Relaxed structures: Pm-3m TmMg(100) on P-6m2 WC(10-11)

4 cells of TmMg(100) on 5 of WC(10-11), with [001] along [10-1-2]; the film is strained by +1.4% and −2.8% in the plane and +1.0% along its normal. The learned potential PET-MAD placed the film on the substrate, for up to three pairs of terminations. DFT then relaxed up to 6 Å on each side of the interface, with the rest of the substrate held and the rest of the film rigid, and the same atoms of each slab alone.

The interface (35 C, 16 Mg, 16 Tm and 35 W atoms), relaxed in r2SCAN+rVV10:
102
Lattice="0 7.5774 0 -7.2623 3.7887 0 0 0 40.96" pbc="T T F"
C -2.908 2.945 6.811
C -0.003 2.945 6.811
C -4.36 6.734 6.811
C -1.455 6.734 6.811
C -5.812 10.522 6.811
W -1.45 1.397 7.097
W -5.808 5.185 7.097
W -2.903 5.185 7.097
W -7.26 8.974 7.097
W -4.355 8.974 7.097
C -0.001 0.858 8.654
C -4.358 4.646 8.654
C -1.453 4.646 8.654
C -5.81 8.435 8.654
C -2.905 8.435 8.654
W -2.906 3.023 8.946
W -0.001 3.023 8.946
W -4.358 6.812 8.946
W -1.453 6.812 8.946
W -5.81 10.601 8.946
C -4.359 2.513 10.549
C -1.454 2.513 10.549
C -5.811 6.301 10.549
C -2.906 6.301 10.549
C -0.001 6.301 10.549
W 0 0.901 10.853
W -4.357 4.69 10.853
W -1.452 4.69 10.853
W -5.81 8.479 10.853
W -2.905 8.479 10.853
C -5.81 4.182 12.432
C -2.905 4.182 12.432
C 0 4.182 12.432
C -4.357 7.971 12.432
C -1.452 7.97 12.432
W -4.357 2.566 12.746
W -1.452 2.566 12.746
W -5.81 6.355 12.746
W -2.905 6.355 12.746
W 0 6.355 12.746
C -2.904 2.058 14.311
C -7.259 5.85 14.315
C -4.354 5.853 14.33
C -1.453 5.853 14.33
C -5.811 9.638 14.314
W -5.809 4.24 14.621
W -2.904 4.24 14.62
W -7.26 8.028 14.621
W -4.355 8.023 14.625
W -1.452 8.024 14.626
C -4.36 3.731 16.169
C -1.447 3.731 16.169
C -5.799 7.519 16.201
C -2.903 7.528 16.23
C -0.007 7.519 16.202
W -2.903 2.095 16.491
W -7.244 5.896 16.508
W -5.825 9.686 16.508
W -4.342 5.922 16.556
W -1.464 5.924 16.556
C -1.409 1.598 18.096
C -5.777 5.433 18.123
C -0.03 5.43 18.123
C -4.397 9.173 18.095
W -4.283 3.733 18.262
W -1.521 3.734 18.258
W -7.13 3.804 18.341
C -2.903 5.469 18.269
W -5.938 7.594 18.337
W -2.903 7.65 18.395
Tm -4.657 5.729 20.275
Tm -1.167 5.73 20.281
Tm -1.111 1.777 20.481
Tm -4.705 9.358 20.484
Mg -6.515 3.746 22.292
Mg -2.907 3.783 22.346
Mg -6.571 7.54 22.295
Mg -2.909 7.503 22.357
Tm -1.099 1.851 24.222
Tm -4.744 5.653 24.21
Tm -1.075 5.654 24.211
Tm -4.718 9.431 24.225
Mg -6.54 3.756 26.082
Mg -2.909 3.756 26.082
Mg -6.54 7.544 26.082
Mg -2.909 7.544 26.082
Tm -1.093 1.861 27.968
Tm -4.724 5.65 27.968
Tm -1.093 5.65 27.968
Tm -4.724 9.438 27.968
Mg -6.538 3.755 29.899
Mg -2.907 3.755 29.899
Mg -6.538 7.544 29.899
Mg -2.907 7.544 29.899
Tm -1.095 1.861 31.864
Tm -4.726 5.65 31.864
Tm -1.095 5.65 31.864
Tm -4.726 9.438 31.864
Mg -6.54 3.756 33.878
Mg -2.909 3.756 33.878
Mg -6.54 7.544 33.878
Mg -2.909 7.544 33.878

The strained slab of Pm-3m TmMg(100) alone (16 Mg and 16 Tm atoms), relaxed in r2SCAN+rVV10:
32
Lattice="0 7.5774 0 -7.2623 3.7887 0 0 0 26.88" pbc="T T F"
Tm -1.092 1.884 6.89
Tm -4.723 5.672 6.89
Tm -1.092 5.672 6.89
Tm -4.723 9.461 6.89
Mg -6.539 3.778 8.695
Mg -2.908 3.778 8.695
Mg -6.539 7.566 8.695
Mg -2.908 7.566 8.695
Tm -1.092 1.883 10.552
Tm -4.723 5.672 10.552
Tm -1.092 5.672 10.552
Tm -4.723 9.461 10.552
Mg -6.538 3.778 12.447
Mg -2.907 3.778 12.447
Mg -6.538 7.566 12.447
Mg -2.907 7.566 12.447
Tm -1.092 1.883 14.333
Tm -4.723 5.672 14.333
Tm -1.092 5.672 14.333
Tm -4.723 9.46 14.333
Mg -6.537 3.777 16.264
Mg -2.906 3.777 16.264
Mg -6.537 7.566 16.264
Mg -2.906 7.566 16.264
Tm -1.093 1.883 18.229
Tm -4.724 5.672 18.229
Tm -1.093 5.672 18.229
Tm -4.724 9.46 18.229
Mg -6.538 3.778 20.243
Mg -2.907 3.778 20.243
Mg -6.538 7.566 20.243
Mg -2.907 7.566 20.243

The interface (35 C, 16 Mg, 16 Tm and 35 W atoms), relaxed in r2SCAN+rVV10:
102
Lattice="0 7.5774 0 -7.2623 3.7887 0 0 0 40.32" pbc="T T F"
C -2.908 2.945 6.822
C -0.003 2.945 6.822
C -4.36 6.734 6.822
C -1.455 6.734 6.822
C -5.812 10.522 6.822
W -1.45 1.397 7.108
W -5.808 5.185 7.108
W -2.903 5.185 7.108
W -7.26 8.974 7.108
W -4.355 8.974 7.108
C -0.001 0.858 8.664
C -4.358 4.646 8.664
C -1.453 4.646 8.664
C -5.81 8.435 8.664
C -2.905 8.435 8.664
W -2.906 3.023 8.957
W -0.001 3.023 8.957
W -4.358 6.812 8.957
W -1.453 6.812 8.957
W -5.81 10.601 8.957
C -4.359 2.513 10.56
C -1.454 2.513 10.56
C -5.811 6.301 10.56
C -2.906 6.301 10.56
C -0.001 6.301 10.56
W 0 0.901 10.864
W -4.357 4.69 10.864
W -1.452 4.69 10.864
W -5.81 8.479 10.864
W -2.905 8.479 10.864
C -5.81 4.182 12.443
C -2.905 4.182 12.443
C 0 4.182 12.443
C -4.357 7.971 12.443
C -1.452 7.97 12.443
W -4.357 2.566 12.756
W -1.452 2.566 12.756
W -5.81 6.355 12.756
W -2.905 6.355 12.756
W 0 6.355 12.756
C -2.905 2.055 14.324
C -7.26 5.849 14.328
C -4.356 5.852 14.334
C -1.452 5.852 14.333
C -5.81 9.637 14.327
W -5.806 4.237 14.629
W -2.904 4.238 14.627
W -0.002 4.237 14.63
W -4.357 8.024 14.632
W -1.451 8.025 14.633
C -4.354 3.732 16.198
C -1.456 3.732 16.199
C -5.813 7.519 16.22
C -2.904 7.523 16.227
C -7.257 11.308 16.217
W -2.904 2.104 16.507
W -7.246 5.897 16.52
W -4.346 5.909 16.545
W -1.462 5.907 16.543
W -5.823 9.685 16.518
C -1.421 1.601 18.065
C -5.758 5.43 18.101
C -0.053 5.423 18.098
C -4.386 9.178 18.065
C -2.904 5.424 18.172
W -4.345 3.747 18.32
W -1.471 3.747 18.32
W -7.192 3.805 18.351
W -5.878 7.601 18.352
W -2.899 7.623 18.369
Mg -4.545 5.841 20.103
Mg -1.263 5.842 20.101
Mg -1.26 1.754 20.279
Mg -4.509 9.326 20.279
Tm -6.656 7.551 21.849
Tm -6.396 3.754 21.851
Tm -2.894 3.81 21.998
Tm -2.893 7.531 22.203
Mg -1.018 1.856 23.818
Mg -4.792 5.671 23.832
Mg -0.995 5.674 23.831
Mg -4.769 9.436 23.819
Tm -6.524 3.764 25.692
Tm -2.893 3.764 25.692
Tm -6.524 7.553 25.692
Tm -2.893 7.553 25.692
Mg -1.077 1.87 27.578
Mg -4.708 5.659 27.578
Mg -1.077 5.659 27.578
Mg -4.708 9.447 27.578
Tm -6.53 3.766 29.535
Tm -2.899 3.766 29.535
Tm -6.53 7.554 29.535
Tm -2.899 7.554 29.535
Mg -1.078 1.873 31.485
Mg -4.709 5.662 31.485
Mg -1.078 5.662 31.485
Mg -4.709 9.45 31.485
Tm -6.527 3.766 33.386
Tm -2.896 3.766 33.386
Tm -6.527 7.555 33.386
Tm -2.896 7.555 33.386

The strained slab of Pm-3m TmMg(100) alone (16 Mg and 16 Tm atoms), relaxed in r2SCAN+rVV10:
32
Lattice="0 7.5774 0 -7.2623 3.7887 0 0 0 26.88" pbc="T T F"
Mg -1.079 1.83 6.745
Mg -4.71 5.617 6.745
Mg -1.08 5.618 6.745
Mg -4.709 9.408 6.745
Tm -6.526 3.724 8.765
Tm -2.895 3.724 8.766
Tm -6.525 7.513 8.765
Tm -2.895 7.513 8.766
Mg -1.079 1.829 10.672
Mg -4.711 5.618 10.672
Mg -1.079 5.618 10.672
Mg -4.711 9.407 10.672
Tm -6.526 3.724 12.553
Tm -2.895 3.724 12.553
Tm -6.526 7.513 12.553
Tm -2.895 7.513 12.553
Mg -1.08 1.829 14.439
Mg -4.711 5.618 14.439
Mg -1.08 5.618 14.439
Mg -4.711 9.407 14.439
Tm -6.532 3.725 16.395
Tm -2.901 3.725 16.395
Tm -6.532 7.514 16.395
Tm -2.901 7.514 16.395
Mg -1.08 1.833 18.346
Mg -4.711 5.621 18.346
Mg -1.08 5.621 18.346
Mg -4.711 9.41 18.346
Tm -6.529 3.726 20.247
Tm -2.898 3.726 20.247
Tm -6.529 7.515 20.247
Tm -2.898 7.515 20.247
